GdY3Ir6Ga2 (R3m)

This crystal was modelled from Y2Ir3Ga (R-3m; itself a constructed crystal) by replacing 25% of the Y by Gd in an ordered pattern.

The geometry is from PBEsol (420 eV cutoff) under symmetry constraints. Values from the hybrid HSE06 and the machine-learned potential SevenNet-l3i5 follow a separate relaxation.

Computing times, on virtual CPUs of a shared AMD EPYC server
Method | k-points | One run
PBEsol | 7×7×7 | 3.7 min on 2 CPUs
r2SCAN | 7×7×7 | 1.8 min on 2 CPUs
HSE06 | 7×7×7 | 2.2 min on 16 CPUs
SevenNet-l3i5 | n/a | under 1 s on 1 CPU
One run is the wall time to compute the 12-atom cell from scratch, at fixed geometry with those k-points, plus any analysis of its bands, orbitals and charges, which differs between methods.

PBEsol: Without U the 4f levels lie too near the Fermi level. HSE06: An open 4f shell can settle in one of several states, which need not be the lowest. HSE06 tends to make a metal's bands too wide and its moments too large, so a GGA is often nearer to measurement. Bulk GdY3Ir6Ga2 was computed with parallel spins. At its relaxed geometry under PBEsol, the lower of two antiparallel starts ends within 15 meV per magnetic atom, so the true order is left open.

The crystal is trigonal (R3m). Its primitive cell in POSCAR format:
GdY3Ir6Ga2
1.0
-5.5028 0 0
2.7514 4.7656 0
2.7514 1.5885 -8.0207
Ga Gd Y Ir
2 1 3 6
Direct
0 0 0.9999
0.5 0.5 0.4999
0.8133 0.1867 0.4399
0.313 0.687 0.9391
0.6872 0.3128 0.0617
0.1867 0.8133 0.5601
0.75 0.7495 0.7505
0.25 0.2506 0.2493
0.75 0.25 0.7505
0.25 0.75 0.2493
0.2505 0.25 0.7505
0.7494 0.75 0.2493

Formation energy (eV/atom): PBEsol gives −0.817, HSE06 gives −0.933, SevenNet-l3i5 gives −0.843
Spin moment per atom (μB): PBEsol gives 0.58, HSE06 gives 0.59
Volume per atom (Å³): PBEsol gives 17.53, HSE06 gives 17.81, SevenNet-l3i5 gives 18.21
Bulk modulus (GPa): SevenNet-l3i5 gives 169

It has no band gap in PBEsol. It has none in HSE06 either.

At 0 K, PBEsol finds no imaginary vibration at the zone centre.